Relaxed surfaces of InTaO4 (I41md)

Miller indices refer to the conventional cell with roughly a = 6.8 Å, c = 6.4 Å. A slab's termination, or an adsorbate's site, needn't be the most stable one. Unless it was free, the lattice is the bulk crystal's, which may come from another functional.

A (100) slab (8 In, 32 O and 8 Ta atoms), relaxed in r2SCAN:
48
Lattice="6.4291 0 0 0 6.779 0 0 0 27.765" pbc="T T F"
O 4.621 0 7.233
O 1.716 0 7.461
Ta 3.284 0 8.439
In 6.365 0 8.509
O 3.31 2.103 8.648
O 6.228 2.148 8.551
O 6.228 4.631 8.551
O 3.31 4.676 8.648
In 1.558 3.389 8.884
Ta 4.813 3.389 9.023
O 4.684 0 9.935
O 1.599 0 10.102
O 1.409 3.389 10.935
O 4.913 3.389 10.866
Ta 1.628 0 11.969
In 4.801 0 11.987
O 3.04 1.316 12.135
O 3.04 5.463 12.135
O 0.099 1.361 12.212
O 0.099 5.418 12.212
In 3.176 3.389 12.321
Ta 0.075 3.389 12.389
O 4.93 3.389 13.528
O 1.456 3.389 13.642
O 4.671 0 14.123
O 1.715 0 14.237
Ta 3.289 0 15.376
In 6.39 0 15.444
O 3.314 2.029 15.553
O 6.254 2.073 15.63
O 6.254 4.706 15.63
O 3.314 4.75 15.553
In 1.586 3.389 15.778
Ta 4.843 3.389 15.796
O 4.624 0 16.83
O 1.698 0 16.899
O 4.813 3.389 17.663
O 1.469 3.389 17.83
Ta 1.599 0 18.742
In 4.772 0 18.881
O 0.096 1.286 19.117
O 0.096 5.493 19.117
O 3.013 1.242 19.214
O 3.013 5.537 19.214
Ta 0.069 3.389 19.326
In 3.15 3.389 19.256
O 4.93 3.389 20.304
O 1.407 3.389 20.532

A (110) slab (6 In, 24 O and 6 Ta atoms), relaxed in r2SCAN:
36
Lattice="5.7715 0 0 -2.1907 5.3396 0 0 0 28.7904" pbc="T T F"
O 4.516 1.076 7.343
O 0.204 3.6 7.406
In 2.955 0.02 8.358
Ta -0.937 2.526 8.418
O 2.956 2.103 9.071
O -1.061 4.516 9.386
O 0.074 1.773 9.833
O 2.022 4.738 9.905
In 1.858 2.68 10.745
Ta -2.122 5.223 10.822
O 1.666 0.743 11.733
O 3.591 3.557 11.726
O 0.697 3.612 12.228
O 4.559 0.705 12.281
In -1.031 2.649 13.224
Ta 0.742 5.274 13.179
O -0.85 4.649 14.083
O 2.953 1.76 14.164
O 1.857 4.43 14.627
O 0.246 1.979 14.708
Ta 1.838 2.604 15.612
In -2.126 5.318 15.566
O 3.464 3.375 16.509
O 1.792 0.942 16.563
O 4.687 0.887 17.064
O 0.571 3.413 17.057
In 2.953 0.011 18.045
Ta -1.027 2.554 17.969
O 3.118 2.068 18.886
O -1.021 4.443 18.957
O 0.035 1.846 19.404
O 1.86 4.773 19.719
In 1.859 2.69 20.433
Ta -2.032 5.196 20.372
O 1.299 0.93 21.384
O 3.421 3.746 21.448
